Relaxed crystal structures

CuRh(SO4)2 (C2/m), relaxed in HSE06:
{"group": "C2/m", "cell": {"a": 8.076, "b": 5.172, "c": 7.681, "beta": 99.36}, "sites": [["Cu", "2a", 0, 0, 0], ["Rh", "2c", 0, 0, 0.5], ["S", "4i", 0.3259, 0, 0.2989], ["O", "4i", 0.2203, 0, 0.1279], ["O", "4i", 0.2371, 0, 0.4512], ["O", "8j", 0.0642, 0.2673, 0.6915]]}

CuGeAsS (Pca21), relaxed in HSE06:
{"group": "Pca2_1", "cell": {"a": 6.664, "b": 7.675, "c": 6.369}, "sites": [["Cu", "4a", 0.1018, 0.6146, 0], ["Ge", "4a", 0.0722, 0.13, -0.0441], ["As", "4a", 0.077, 0.1449, 0.3433], ["S", "4a", 0.0749, 0.6227, 0.3625]]}

BiCu3Se4 (R3m), relaxed in HSE06:
{"group": "R3m", "cell": {"a": 4.124, "c": 36.709}, "sites": [["Bi", "3a", 0, 0, 0.7179], ["Cu", "3a", 0, 0, 0.4962], ["Cu", "3a", 0, 0, 0.9227], ["Cu", "3a", 0, 0, 0.3156], ["Se", "3a", 0, 0, -0.005], ["Se", "3a", 0, 0, 0.427], ["Se", "3a", 0, 0, 0.1755], ["Se", "3a", 0, 0, 0.2415]]}

BiCu3Se4 (Cm), relaxed in HSE06:
{"group": "Cm", "cell": {"a": 7.173, "b": 4.11, "c": 12.089, "beta": 97.88}, "sites": [["Bi", "2a", 0, 0, 0], ["Cu", "2a", 0.0858, 0, 0.6272], ["Cu", "2a", 0.6111, 0, 0.7709], ["Cu", "2a", 0.7569, 0, 0.3411], ["Se", "2a", 0.284, 0, 0.8346], ["Se", "2a", 0.4114, 0, 0.5798], ["Se", "2a", 0.4343, 0, 0.3814], ["Se", "2a", 0.692, 0, 0.1303]]}
